Relaxed point defects in LaCuS2 (P21/c)

Each is one defect in a periodic cell, named by the atoms that it adds and removes. Nearby atoms may have rearranged, and its site needn't be the most stable one. Unless it was free, the lattice is the bulk crystal's, which may come from another functional.

One S vacancy (Cu12La12S23, charge +2), loosely relaxed in r2SCAN:
47
Lattice="6.6197 -7.3094 0.0615 -1.0348 -7.3094 6.849 -5.5849 -7.3094 -6.9105" pbc="T T T"
La -0.476 -10.561 -5.548
S -3.053 -11.82 -5.364
La -4.735 -6.928 -5.056
S -2.04 -8.134 -5.001
Cu -3.222 -9.665 -3.734
S 1.148 -16.553 -3.457
S -0.032 -12.644 -3.474
S 1.061 -9.26 -3.445
Cu -2.172 -4.369 -3.278
Cu -2.343 -12.125 -3.152
La -0.996 -15.024 -2.128
La -0.874 -7.742 -2.088
S -3.596 -13.73 -1.964
S -2.515 -10.085 -1.568
La -5.192 -11.371 -1.505
S 4.098 -10.224 -1.484
La 1.405 -11.281 -1.402
Cu -3.748 -15.857 -0.372
Cu 2.875 -8.458 -0.378
S -0.629 -20.236 -0.114
S -0.592 -12.939 -0.087
Cu -3.823 -8.98 -0.097
S 0.591 -1.692 -0.078
S 0.549 -16.301 -0.039
S 0.635 -8.978 -0.045
S -0.702 -5.704 -0.046
Cu -2.875 -13.433 0.249
Cu 3.76 -6.117 0.353
La -1.392 -10.611 1.335
La 5.176 -10.529 1.385
Cu 4.2 -13.466 1.528
S -4.087 -11.897 1.485
S 2.497 -11.785 1.558
S -3.069 -8.262 1.882
S 3.595 -8.185 1.851
La 0.918 -14.189 1.994
La 0.981 -6.898 2.038
Cu 2.356 -9.863 3.032
S -1.176 -5.319 3.347
Cu 2.26 -16.774 3.364
S -1.137 -12.65 3.411
S 0.11 -9.31 3.38
Cu 3.169 -12.174 3.82
La 4.662 -15.03 4.791
S 1.979 -13.808 4.982
S 3.052 -10.11 5.306
La 0.437 -11.394 5.473

One S vacancy (Cu12La12S23, charge -2), relaxed in r2SCAN:
47
Lattice="6.6197 -7.3094 0.0615 -1.0348 -7.3094 6.849 -5.5849 -7.3094 -6.9105" pbc="T T T"
La -0.399 -10.568 -5.445
S -3.056 -11.822 -5.328
S -2 -8.183 -5.007
La -4.572 -6.827 -4.85
Cu -3.218 -9.777 -3.807
S 1.155 -16.546 -3.418
S -0.057 -12.656 -3.383
S 1.122 -9.315 -3.384
Cu -2.631 -5.079 -3.16
Cu -2.331 -12.129 -3.096
La -1.082 -7.595 -2.088
La -0.949 -15.038 -2.048
S -3.564 -13.769 -1.958
S -2.568 -10.032 -1.578
La -5.126 -11.351 -1.42
S 4.107 -10.074 -1.365
La 1.607 -11.493 -1.326
Cu -3.843 -8.248 -0.501
Cu -3.757 -15.811 -0.357
Cu 2.841 -8.496 -0.267
S -0.588 -20.25 0.013
S 0.588 -16.339 0.011
S -0.56 -12.995 -0.013
S 0.576 -8.943 -0.049
S -0.635 -5.591 -0.028
S 0.61 -1.668 -0.002
Cu 3.669 -13.399 0.091
Cu -2.821 -13.405 0.22
Cu 3.773 -6.12 0.376
S -4.036 -11.802 1.319
La -1.427 -10.568 1.327
La 5.151 -10.542 1.431
S 2.546 -11.784 1.603
S 3.575 -8.142 1.945
La 1.071 -14.271 2.023
La 0.923 -6.93 2.018
S -3.033 -8.342 2.085
Cu 2.382 -9.819 3.098
Cu 2.349 -17.145 3.311
S -1.129 -12.607 3.37
S 0.135 -9.292 3.418
S -1.117 -5.315 3.414
Cu 3.248 -12.16 3.801
La 4.628 -15.042 4.848
S 2.018 -13.724 5.016
La 0.406 -11.359 5.435
S 3.052 -10.104 5.365

One S vacancy (Cu12La12S23, charge +1, atomic moments summing to 0.4 μB), loosely relaxed in r2SCAN:
47
Lattice="6.6197 -7.3094 0.0615 -1.0348 -7.3094 6.849 -5.5849 -7.3094 -6.9105" pbc="T T T"
La -0.456 -10.562 -5.524
S -3.054 -11.814 -5.371
S -2.012 -8.137 -5.014
La -4.652 -6.86 -4.966
Cu -3.222 -9.667 -3.756
S 1.148 -16.539 -3.455
S -0.046 -12.618 -3.45
S 1.064 -9.264 -3.422
Cu -2.342 -12.116 -3.156
Cu -2.384 -4.672 -3.23
La -0.987 -15.013 -2.13
La -0.942 -7.689 -2.089
S -3.592 -13.729 -1.986
S -2.518 -10.072 -1.584
La -5.182 -11.369 -1.498
S 4.122 -10.177 -1.511
La 1.473 -11.339 -1.407
Cu -3.738 -15.847 -0.365
Cu 2.871 -8.479 -0.382
S -0.612 -20.247 -0.073
S -0.566 -12.945 -0.067
Cu -3.824 -8.959 -0.107
S 0.617 -8.982 -0.067
S 0.543 -16.3 -0.031
S -0.68 -5.677 -0.036
S 0.606 -1.651 -0.038
Cu -2.846 -13.427 0.214
Cu 3.762 -6.117 0.348
La -1.396 -10.622 1.35
S -4.061 -11.836 1.382
La 5.176 -10.5 1.377
Cu 4.205 -13.45 1.509
S 2.505 -11.786 1.555
S -3.066 -8.255 1.876
S 3.568 -8.176 1.861
La 0.911 -14.203 2.018
La 0.97 -6.911 2.016
Cu 2.348 -9.861 3.036
Cu 2.28 -16.88 3.302
S -1.156 -12.638 3.408
S 0.106 -9.292 3.391
S -1.178 -5.319 3.351
Cu 3.166 -12.172 3.814
La 4.658 -15.032 4.814
S 1.985 -13.788 4.984
S 3.045 -10.107 5.306
La 0.417 -11.373 5.466

One S vacancy (Cu12La12S23, charge -1, atomic moments summing to 0.5 μB), loosely relaxed in r2SCAN:
47
Lattice="6.6197 -7.3094 0.0615 -1.0348 -7.3094 6.849 -5.5849 -7.3094 -6.9105" pbc="T T T"
La -0.415 -10.56 -5.47
S -3.045 -11.821 -5.327
S -2.023 -8.168 -4.98
La -4.649 -6.899 -4.872
Cu -3.202 -9.743 -3.734
S 1.152 -16.572 -3.4
S -0.063 -12.649 -3.397
S 1.129 -9.302 -3.415
Cu -2.345 -12.143 -3.117
Cu -2.505 -4.973 -2.923
La -0.949 -7.676 -2.084
La -0.957 -15.024 -2.04
S -3.565 -13.734 -1.906
S -2.559 -10.033 -1.52
La -5.135 -11.344 -1.399
S 4.089 -10.107 -1.442
La 1.468 -11.384 -1.327
Cu 3.708 -13.283 -0.507
Cu -3.766 -8.291 -0.382
Cu -3.763 -15.832 -0.332
Cu 2.877 -8.537 -0.263
S -0.59 -20.254 -0.002
S 0.6 -16.305 0.014
S -0.604 -12.973 0.004
S 0.6 -8.951 -0.009
S -0.584 -5.622 -0.028
S 0.594 -1.668 -0.003
Cu -2.875 -13.424 0.322
Cu 3.771 -6.135 0.374
La -1.455 -10.576 1.384
La 5.161 -10.578 1.426
S -4.095 -11.846 1.553
S 2.528 -11.762 1.566
S 3.591 -8.158 1.933
La 1.041 -14.226 2.025
S -3.052 -8.295 1.98
La 0.942 -6.915 2.05
Cu 2.378 -9.863 3.085
Cu 2.344 -17.156 3.183
S -1.138 -12.615 3.414
S 0.132 -9.29 3.427
S -1.114 -5.313 3.424
Cu 3.236 -12.235 3.724
La 4.63 -15.045 4.827
S 2.02 -13.743 4.999
S 3.058 -10.083 5.365
La 0.435 -11.361 5.46

One La vacancy (Cu12La11S24, charge -3), loosely relaxed in r2SCAN:
47
Lattice="6.6197 -7.3094 0.0615 -1.0348 -7.3094 6.849 -5.5849 -7.3094 -6.9105" pbc="T T T"
La -0.393 -10.609 -5.483
S -3.06 -11.847 -5.386
S -1.904 -8.183 -4.996
Cu -3.272 -9.55 -3.757
S 1.093 -16.682 -3.41
S -0.171 -12.525 -3.399
S 1.164 -9.286 -3.419
Cu -2.428 -5.021 -3.248
Cu -2.406 -12.065 -3.122
La -0.841 -14.97 -2.183
La -0.98 -7.716 -2.103
S -3.561 -13.739 -1.923
S 3.028 -13.761 -1.771
S -2.548 -10.102 -1.57
S 4.081 -10.061 -1.485
La -5.206 -11.392 -1.394
La 1.47 -11.374 -1.392
Cu -3.765 -8.467 -0.395
Cu -3.785 -15.877 -0.264
Cu 2.844 -8.474 -0.32
S -0.591 -20.283 0.017
S 0.588 -16.254 -0.012
S -0.588 -12.96 -0.004
S 0.568 -8.974 -0.022
S -0.567 -5.646 -0.007
S 0.603 -1.758 -0.014
Cu 3.788 -6.079 0.33
Cu -2.902 -13.529 0.392
Cu 3.781 -13.392 0.366
La -1.519 -10.592 1.327
La 5.204 -10.529 1.428
S -4.104 -11.772 1.484
S 2.529 -11.814 1.583
S -3.045 -8.176 1.862
S 3.544 -8.188 1.903
La 0.952 -14.236 2.053
La 0.959 -6.911 2.07
Cu 2.37 -17.214 3.076
Cu 2.347 -9.796 3.106
S -1.143 -12.623 3.422
S 0.082 -9.312 3.398
S -1.131 -5.362 3.403
Cu 3.243 -12.114 3.826
La 4.685 -15.001 4.926
S 2.009 -13.767 4.969
S 3.077 -10.069 5.316
La 0.449 -11.344 5.481

One La vacancy (Cu12La11S24, charge -2, atomic moments summing to 0.9 μB), loosely relaxed in r2SCAN:
47
Lattice="6.6197 -7.3094 0.0615 -1.0348 -7.3094 6.849 -5.5849 -7.3094 -6.9105" pbc="T T T"
La -0.399 -10.626 -5.477
S -3.058 -11.864 -5.348
S -1.912 -8.146 -5.02
Cu -3.269 -9.47 -3.758
S 1.101 -16.669 -3.408
S -0.182 -12.527 -3.397
S 1.17 -9.287 -3.426
Cu -2.413 -5.036 -3.232
Cu -2.405 -12.065 -3.086
La -0.828 -14.95 -2.187
La -0.957 -7.713 -2.079
S -3.572 -13.75 -1.898
S 3.033 -13.776 -1.769
S -2.568 -10.09 -1.605
S 4.07 -10.058 -1.517
La -5.241 -11.392 -1.411
La 1.459 -11.388 -1.408
Cu -3.768 -8.457 -0.404
Cu -3.781 -15.877 -0.289
Cu 2.856 -8.48 -0.327
S -0.599 -20.283 0.029
S 0.587 -16.266 -0.008
S -0.595 -12.959 0.004
S 0.578 -8.989 -0.022
S -0.572 -5.65 -0.013
S 0.606 -1.745 0.002
Cu 3.777 -6.081 0.336
Cu -2.911 -13.51 0.395
Cu 3.78 -13.391 0.372
La -1.481 -10.594 1.34
La 5.213 -10.53 1.421
S -4.103 -11.796 1.518
S 2.535 -11.824 1.594
S -3.036 -8.185 1.847
S 3.549 -8.185 1.896
La 0.957 -14.236 2.04
La 0.953 -6.915 2.065
Cu 2.389 -17.23 3.053
Cu 2.347 -9.798 3.087
S -1.141 -12.634 3.423
S 0.091 -9.314 3.401
S -1.148 -5.367 3.391
Cu 3.23 -12.117 3.833
La 4.697 -15.001 4.941
S 2 -13.777 4.976
S 3.074 -10.057 5.294
La 0.439 -11.339 5.493

One Cu vacancy (Cu11La12S24, charge -1), relaxed in r2SCAN:
47
Lattice="6.6197 -7.3094 0.0615 -1.0348 -7.3094 6.849 -5.5849 -7.3094 -6.9105" pbc="T T T"
La -0.43 -10.564 -5.464
S -3.067 -11.832 -5.343
S -2.035 -8.191 -5.014
La -4.629 -6.903 -4.839
Cu -3.239 -9.801 -3.805
S 1.128 -16.616 -3.421
S -0.106 -12.624 -3.425
S 1.016 -9.274 -3.389
Cu -2.359 -12.147 -3.119
Cu -2.372 -4.785 -3.118
La -0.93 -15.008 -2.057
La -0.978 -7.693 -2.071
S -3.567 -13.771 -1.934
S 3.027 -13.712 -1.874
S -2.533 -10.12 -1.581
S 4.12 -10.123 -1.455
La -5.151 -11.385 -1.398
La 1.472 -11.308 -1.384
Cu -3.772 -15.786 -0.39
Cu -3.773 -8.573 -0.34
Cu 2.866 -8.514 -0.322
S -0.604 -20.272 0.002
S 0.596 -16.304 0.019
S -0.553 -12.977 0.016
S 0.586 -8.954 0.004
S -0.569 -5.606 -0.021
S 0.589 -1.645 -0.01
Cu -2.834 -13.429 0.281
Cu 3.797 -13.515 0.406
Cu 3.764 -6.152 0.389
La -1.494 -10.578 1.35
La 5.129 -10.555 1.392
S -4.063 -11.875 1.47
S 2.517 -11.816 1.579
S -2.921 -8.064 1.755
S 3.556 -8.158 1.916
La 0.997 -14.293 2.103
La 0.903 -6.913 2.053
Cu 2.346 -9.795 3.103
S -1.136 -12.62 3.419
S 0.088 -9.305 3.419
S -1.136 -5.305 3.432
Cu 3.225 -12.132 3.798
La 4.61 -15.038 4.829
S 2.01 -13.742 5.001
S 3.064 -10.094 5.34
La 0.421 -11.342 5.48

One interstitial S atom (Cu12La12S25, charge -2), loosely relaxed in r2SCAN:
49
Lattice="6.6197 -7.3094 0.0615 -1.0348 -7.3094 6.849 -5.5849 -7.3094 -6.9105" pbc="T T T"
La -0.504 -10.568 -5.391
Cu -3.944 -10.119 -5.062
La -4.444 -6.964 -4.72
S -2.445 -10.027 -3.458
S -0.019 -12.738 -3.388
S 0.88 -16.57 -3.349
S 1.143 -9.339 -3.328
Cu -2.295 -12.264 -3.169
Cu -2.363 -4.884 -2.934
La -1.111 -7.947 -2.019
La -1.024 -14.971 -1.938
S -3.582 -13.63 -1.925
S 2.997 -13.801 -1.714
La -4.994 -11.187 -1.409
S 4.141 -10.117 -1.389
La 1.471 -11.366 -1.309
La 1.457 -4.18 -1.236
S -2.558 -9.964 -0.657
Cu -3.708 -16.024 -0.162
Cu 2.873 -8.548 -0.197
Cu 2.72 -15.629 0.001
S -0.425 -20.29 0.094
S 0.525 -16.231 0.098
S -0.525 -12.786 0.058
S 0.612 -8.993 0.069
S -0.683 -5.677 0.1
Cu 3.979 -6.224 0.23
S 0.638 -1.742 0.158
Cu -2.851 -13.17 0.26
Cu 3.711 -13.406 0.534
S 2.539 -4.891 1.333
S -2.63 -15.023 1.538
La 5.029 -10.591 1.51
S -4.116 -11.76 1.739
S 2.438 -11.818 1.691
La -1.393 -10.58 1.68
S 3.501 -8.203 2.017
La 0.859 -6.953 2.124
S 3.562 -15.375 2.221
La 0.811 -14.232 2.161
Cu 2.364 -17.097 3.22
Cu 2.361 -9.808 3.236
S -1.122 -5.275 3.538
S -1.163 -12.723 3.617
S 0.146 -9.274 3.666
Cu 3.228 -12.175 3.866
La 4.669 -14.983 4.943
S 2.034 -13.83 4.985
S 3.066 -10.177 5.434

One interstitial S atom (Cu12La12S25, charge -1, atomic moments summing to 0.7 μB), loosely relaxed in r2SCAN:
49
Lattice="6.6197 -7.3094 0.0615 -1.0348 -7.3094 6.849 -5.5849 -7.3094 -6.9105" pbc="T T T"
La -0.445 -10.58 -5.361
Cu -3.924 -10.073 -4.934
La -4.475 -6.941 -4.711
S -0.002 -12.738 -3.388
S 0.93 -16.595 -3.335
S -2.374 -10.013 -3.291
S 1.169 -9.329 -3.315
Cu -2.268 -12.287 -3.215
Cu -2.367 -4.855 -2.95
La -1.021 -14.989 -1.968
La -1.031 -7.865 -1.986
S -3.568 -13.62 -1.943
S 3.023 -13.784 -1.729
La -5.102 -11.262 -1.379
S 4.136 -10.115 -1.386
La 1.464 -11.361 -1.303
La 1.446 -4.147 -1.253
S -2.627 -9.956 -0.763
Cu -3.713 -16.053 -0.158
Cu 2.874 -8.532 -0.204
Cu 2.707 -15.624 -0.047
S -0.546 -12.818 0.047
S -0.468 -20.29 0.098
S 0.516 -16.246 0.099
S 0.609 -8.991 0.092
S -0.667 -5.67 0.099
Cu 3.924 -6.178 0.227
S 0.647 -1.73 0.177
Cu -2.837 -13.272 0.276
Cu 3.717 -13.398 0.515
S 2.554 -4.815 1.363
La 5.037 -10.578 1.512
S -2.704 -15.12 1.595
La -1.398 -10.568 1.627
S -4.103 -11.765 1.688
S 2.436 -11.825 1.68
S 3.511 -8.194 2.01
La 0.871 -6.951 2.145
S 3.565 -15.41 2.153
La 0.837 -14.259 2.155
Cu 2.386 -17.098 3.23
Cu 2.364 -9.798 3.222
S -1.152 -5.29 3.526
S -1.163 -12.694 3.579
S 0.14 -9.291 3.635
Cu 3.208 -12.172 3.867
La 4.659 -14.99 4.94
S 2.008 -13.824 5.003
S 3.072 -10.173 5.423

One interstitial La atom (Cu12La13S24, charge +3), loosely relaxed in r2SCAN:
49
Lattice="6.6197 -7.3094 0.0615 -1.0348 -7.3094 6.849 -5.5849 -7.3094 -6.9105" pbc="T T T"
La -0.403 -10.614 -5.504
S -3.009 -11.811 -5.276
S -1.972 -8.138 -4.958
La 1.844 -14.254 -4.839
Cu -3.132 -9.795 -3.827
Cu -2.248 -5.639 -3.806
S -0.093 -12.676 -3.382
S 1.101 -9.465 -3.357
S 1.201 -16.629 -3.347
Cu -2.314 -12.109 -3.013
La -0.864 -7.938 -2.112
La -0.932 -15.016 -1.983
S -3.472 -6.391 -1.963
S -3.576 -13.778 -1.87
Cu -1.566 -4.67 -1.636
S -2.522 -10.187 -1.541
Cu -4.184 -8.49 -1.521
La -5.211 -11.45 -1.418
La 1.316 -11.38 -1.259
S 3.954 -10.096 -1.286
Cu -3.693 -15.809 -0.35
Cu 2.769 -8.463 -0.143
S -0.64 -20.291 -0.042
S 0.716 -16.269 0.045
S -0.269 -5.631 -0.042
S 0.661 -1.717 0.044
S -0.631 -13.004 0.114
S 0.513 -8.964 0.114
Cu -2.894 -13.433 0.332
Cu 3.757 -6.125 0.42
La 3.95 -13.804 0.864
S -4.235 -11.817 1.407
La -1.466 -10.625 1.471
La 5.232 -10.463 1.473
S 2.342 -11.758 1.726
S 3.652 -8.194 2.004
La 0.753 -14.362 2.223
La 1.126 -6.932 2.226
S 3.377 -15.854 2.398
Cu 2.394 -9.857 3.145
Cu 2.23 -17.549 3.259
S -1.24 -5.458 3.268
S -1.109 -12.625 3.518
S 0.136 -9.304 3.484
Cu 3.175 -12.295 3.844
La 4.638 -15.116 4.936
S 1.964 -13.857 5.082
S 3.178 -10.117 5.369
La 0.637 -11.329 5.524

One interstitial La atom (Cu12La13S24, charge +2, atomic moments summing to 0.5 μB), loosely relaxed in r2SCAN:
49
Lattice="6.6197 -7.3094 0.0615 -1.0348 -7.3094 6.849 -5.5849 -7.3094 -6.9105" pbc="T T T"
La -0.403 -10.604 -5.484
S -3.002 -11.809 -5.281
S -1.974 -8.136 -4.965
La 1.857 -14.252 -4.825
Cu -3.128 -9.778 -3.817
Cu -2.224 -5.651 -3.829
S 1.196 -16.637 -3.354
S -0.089 -12.68 -3.379
S 1.116 -9.487 -3.345
Cu -2.309 -12.097 -3.016
La -0.828 -7.887 -2.129
La -0.929 -15.008 -1.982
S -3.47 -6.377 -1.983
S -3.587 -13.782 -1.884
S -2.487 -10.184 -1.562
Cu -4.17 -8.491 -1.554
Cu -1.636 -4.707 -1.623
S -2.428 -17.389 -1.504
La -5.192 -11.442 -1.432
S 3.95 -10.085 -1.267
La 1.352 -11.432 -1.227
Cu -3.721 -15.786 -0.337
Cu 2.758 -8.453 -0.145
S -0.631 -20.28 -0.039
S 0.719 -16.294 0.033
S -0.28 -5.594 -0.036
S -0.651 -13.007 0.09
S 0.5 -8.954 0.117
S 0.641 -1.716 0.058
Cu -2.893 -13.43 0.308
Cu 3.764 -6.115 0.414
La -2.649 -6.58 0.834
S -4.222 -11.843 1.39
La -1.459 -10.617 1.468
La 5.192 -10.49 1.474
S 2.341 -11.763 1.742
S 3.653 -8.169 1.998
La 0.747 -14.344 2.198
La 1.104 -6.919 2.208
S 3.363 -15.918 2.443
Cu 2.417 -9.859 3.146
Cu 2.21 -17.626 3.277
S -1.24 -5.457 3.295
S -1.107 -12.574 3.502
S 0.151 -9.288 3.486
Cu 3.179 -12.291 3.824
La 4.64 -15.118 4.938
S 1.975 -13.833 5.084
La 0.624 -11.313 5.513

One interstitial Cu atom (Cu13La12S24, charge +1), loosely relaxed in r2SCAN:
49
Lattice="6.6197 -7.3094 0.0615 -1.0348 -7.3094 6.849 -5.5849 -7.3094 -6.9105" pbc="T T T"
La -0.531 -10.63 -5.608
S -2.049 -8.213 -5.059
La -4.688 -6.982 -4.891
Cu -3.249 -9.82 -3.846
S 1.071 -9.345 -3.551
S -0.147 -12.663 -3.51
S 1.119 -16.658 -3.441
Cu -2.402 -12.188 -3.185
Cu -2.364 -4.843 -3.068
Cu 2.826 -8.607 -2.442
La -1.007 -7.741 -2.163
La -0.986 -15.044 -2.126
S -3.62 -13.809 -1.979
S 2.987 -13.799 -1.903
S -2.538 -10.176 -1.645
La -5.185 -11.412 -1.47
La 1.401 -11.443 -1.462
S 4.128 -10.193 -1.518
Cu -3.758 -8.514 -0.533
Cu -3.753 -15.839 -0.447
S -0.657 -12.952 -0.099
S 0.539 -9.042 -0.08
S -0.597 -5.706 -0.088
S -0.605 -20.31 -0.049
S 0.571 -16.3 -0.045
Cu 2.797 -8.949 0
S 0.629 -1.737 -0.026
Cu -2.906 -13.443 0.204
Cu 3.773 -13.544 0.36
Cu 3.765 -6.273 0.354
La -1.517 -10.583 1.312
La 5.226 -10.651 1.389
S -4.1 -11.933 1.525
S 2.539 -11.818 1.467
S 2.488 -4.597 1.489
S -3.065 -8.149 1.738
Cu 1.863 -17.106 1.785
La 0.885 -14.115 1.941
S 3.626 -8.19 1.911
La 0.924 -6.973 1.993
Cu 2.372 -9.858 3.062
S -1.161 -12.646 3.377
S 0.113 -9.363 3.353
S -1.111 -5.374 3.36
Cu 3.252 -12.252 3.621
La -1.867 -7.736 4.781
S 2.084 -13.755 4.898
S 3.065 -10.156 5.281
La 0.432 -11.406 5.432

S in place of one La atom (Cu12La11S25, charge +1), loosely relaxed in r2SCAN:
48
Lattice="6.6197 -7.3094 0.0615 -1.0348 -7.3094 6.849 -5.5849 -7.3094 -6.9105" pbc="T T T"
La -0.483 -10.4 -5.526
S -3.068 -11.83 -5.32
S -1.975 -8.086 -5.048
S 1.003 -13.761 -4.824
Cu -3.254 -9.551 -3.828
S -0.081 -12.569 -3.474
S 1.149 -16.757 -3.358
S 1.176 -9.317 -3.439
Cu -2.424 -12.1 -3.112
Cu -2.335 -4.864 -3.127
La -0.824 -15.08 -2.188
La -0.894 -7.702 -2.075
S -3.51 -13.796 -1.869
S 3.089 -13.75 -1.754
S -2.469 -10.136 -1.684
S 4.121 -10.14 -1.576
La -5.097 -11.372 -1.376
La 1.554 -11.354 -1.331
Cu -3.749 -8.411 -0.511
Cu -3.786 -15.781 -0.392
Cu 2.878 -8.484 -0.395
S -0.563 -12.964 -0.093
S 0.626 -16.281 -0.016
S 0.623 -8.989 -0.02
S -0.56 -5.655 0.031
S 0.611 -1.717 0.006
S -0.656 -20.335 0.19
Cu -2.864 -13.501 0.426
Cu 3.818 -13.481 0.444
Cu 3.683 -6.137 0.402
La -1.392 -10.6 1.33
S -4.012 -11.771 1.515
La 5.245 -10.566 1.48
S 2.572 -11.855 1.63
S -3.021 -8.2 1.775
S 3.532 -8.229 1.865
La 0.951 -14.231 2.029
La 0.94 -6.952 2.092
Cu 2.397 -17.204 2.986
Cu 2.359 -9.889 3.049
S -1.1 -12.645 3.404
S 0.128 -9.341 3.422
S -1.133 -5.399 3.542
Cu 3.268 -12.151 3.912
La -1.929 -7.819 4.807
S 2.036 -13.811 5.028
S 3.092 -10.119 5.307
La 0.435 -11.357 5.496

S in place of one La atom (Cu12La11S25, charge -1), loosely relaxed in r2SCAN:
48
Lattice="6.6197 -7.3094 0.0615 -1.0348 -7.3094 6.849 -5.5849 -7.3094 -6.9105" pbc="T T T"
La -0.491 -10.375 -5.54
S -3.082 -11.813 -5.372
S -1.954 -8.096 -5.011
S 0.941 -13.738 -4.816
Cu -3.221 -9.584 -3.788
S -0.117 -12.52 -3.467
S 1.156 -16.742 -3.366
S 1.17 -9.307 -3.429
Cu -2.406 -5.089 -3.342
Cu -2.444 -12.131 -3.183
La -0.834 -15.061 -2.192
La -0.924 -7.689 -2.086
S -3.523 -13.773 -1.935
S 3.044 -13.757 -1.787
S -2.457 -10.109 -1.629
S 4.097 -10.101 -1.487
La -5.071 -11.346 -1.366
La 1.577 -11.346 -1.318
Cu -3.735 -8.406 -0.449
Cu -3.795 -15.833 -0.31
Cu 2.883 -8.462 -0.329
S -0.546 -12.955 -0.089
S 0.609 -16.257 -0.016
S 0.61 -8.963 -0.013
S -0.575 -5.636 0.026
S 0.585 -1.684 -0.014
S -0.666 -20.32 0.169
Cu 3.68 -6.04 0.305
Cu -2.855 -13.505 0.358
Cu 3.786 -13.363 0.365
La -1.464 -10.599 1.296
S -4.045 -11.734 1.414
La 5.227 -10.545 1.476
S 2.54 -11.822 1.62
S -3.028 -8.194 1.845
S 3.52 -8.212 1.926
La 0.966 -14.234 2.034
La 0.936 -6.925 2.103
Cu 2.395 -17.226 3.072
Cu 2.349 -9.842 3.102
S -1.12 -12.629 3.396
S 0.098 -9.337 3.395
S -1.146 -5.373 3.559
Cu 3.238 -12.163 3.877
La 4.645 -15.122 4.837
S 1.99 -13.789 4.991
S 3.077 -10.091 5.342
La 0.407 -11.326 5.497

S in place of one La atom (Cu12La11S25, charge -3), loosely relaxed in r2SCAN:
48
Lattice="6.6197 -7.3094 0.0615 -1.0348 -7.3094 6.849 -5.5849 -7.3094 -6.9105" pbc="T T T"
La -0.44 -10.657 -5.504
S -3.2 -11.844 -5.319
S -1.892 -8.198 -4.983
Cu -3.299 -9.408 -3.662
S 1.204 -9.359 -3.452
S 1.068 -16.638 -3.405
S -0.31 -12.527 -3.37
Cu -2.509 -12.086 -3.083
Cu -2.259 -4.903 -3.013
La -0.881 -14.987 -2.152
La -0.946 -7.734 -2.118
S -3.588 -13.761 -1.86
S 3.069 -13.765 -1.778
S -2.542 -10.095 -1.551
S 4.092 -10.149 -1.463
La -5.162 -11.36 -1.385
La 1.46 -11.423 -1.442
Cu -3.757 -8.481 -0.363
Cu -3.836 -15.819 -0.264
Cu 2.843 -8.606 -0.291
S -1.105 -20.331 -0.223
S 0.596 -8.998 -0.052
S 0.599 -16.26 0.006
S -0.527 -12.994 0
S -0.577 -5.68 0.002
S 0.554 -1.725 -0.03
Cu -2.781 -13.576 0.435
Cu 3.773 -13.409 0.372
Cu 3.457 -6.266 0.496
S 0.613 -20.063 0.935
La -1.341 -10.615 1.363
La 5.233 -10.561 1.451
S 2.542 -11.829 1.601
S -3.78 -11.738 1.648
S -2.966 -8.176 1.857
S 3.523 -8.218 1.92
La 0.998 -14.27 2.074
La 0.891 -6.954 2.105
Cu 2.448 -17.161 3.079
Cu 2.376 -9.853 3.119
S 0.136 -9.353 3.444
S -1.121 -5.372 3.431
S -1.02 -12.659 3.469
Cu 3.242 -12.204 3.827
La 4.626 -15.147 4.806
S 1.979 -13.835 4.944
S 3.042 -10.058 5.352
La 0.472 -11.369 5.549

S in place of one La atom (Cu12La11S25, charge -2, atomic moments summing to 0.8 μB), loosely relaxed in r2SCAN:
48
Lattice="6.6197 -7.3094 0.0615 -1.0348 -7.3094 6.849 -5.5849 -7.3094 -6.9105" pbc="T T T"
La -0.439 -10.639 -5.475
S -3.184 -11.84 -5.323
S -1.895 -8.19 -4.981
Cu -3.295 -9.399 -3.667
S 1.074 -16.639 -3.413
S -0.314 -12.525 -3.358
S 1.206 -9.347 -3.44
Cu -2.511 -12.081 -3.076
Cu -2.267 -4.905 -2.964
La -0.876 -14.983 -2.157
La -0.952 -7.744 -2.107
S -3.598 -13.76 -1.852
S 3.051 -13.784 -1.754
S 4.086 -10.153 -1.504
S -2.561 -10.111 -1.545
La -5.196 -11.359 -1.435
La 1.45 -11.429 -1.436
Cu -3.766 -8.484 -0.374
Cu -3.829 -15.829 -0.267
Cu 2.845 -8.606 -0.312
S -1.03 -20.289 -0.227
S 0.596 -16.277 0.004
S -0.538 -12.988 0.01
S 0.596 -9 -0.049
S -0.574 -5.682 0.004
S 0.556 -1.712 -0.03
Cu -2.787 -13.575 0.42
Cu 3.778 -13.403 0.384
Cu 3.495 -6.233 0.462
S 0.635 -20.086 1.004
La -1.352 -10.586 1.351
La 5.235 -10.559 1.446
S 2.536 -11.828 1.604
S -3.79 -11.826 1.707
S -2.986 -8.195 1.856
S 3.536 -8.206 1.888
La 0.988 -14.27 2.06
La 0.904 -6.953 2.103
Cu 2.421 -17.21 3.041
Cu 2.394 -9.849 3.113
S 0.141 -9.353 3.427
S -1.132 -5.377 3.414
S -1.056 -12.652 3.469
Cu 3.241 -12.197 3.83
La 4.647 -15.147 4.801
S 1.997 -13.805 4.98
S 3.05 -10.056 5.346
La 0.465 -11.351 5.543
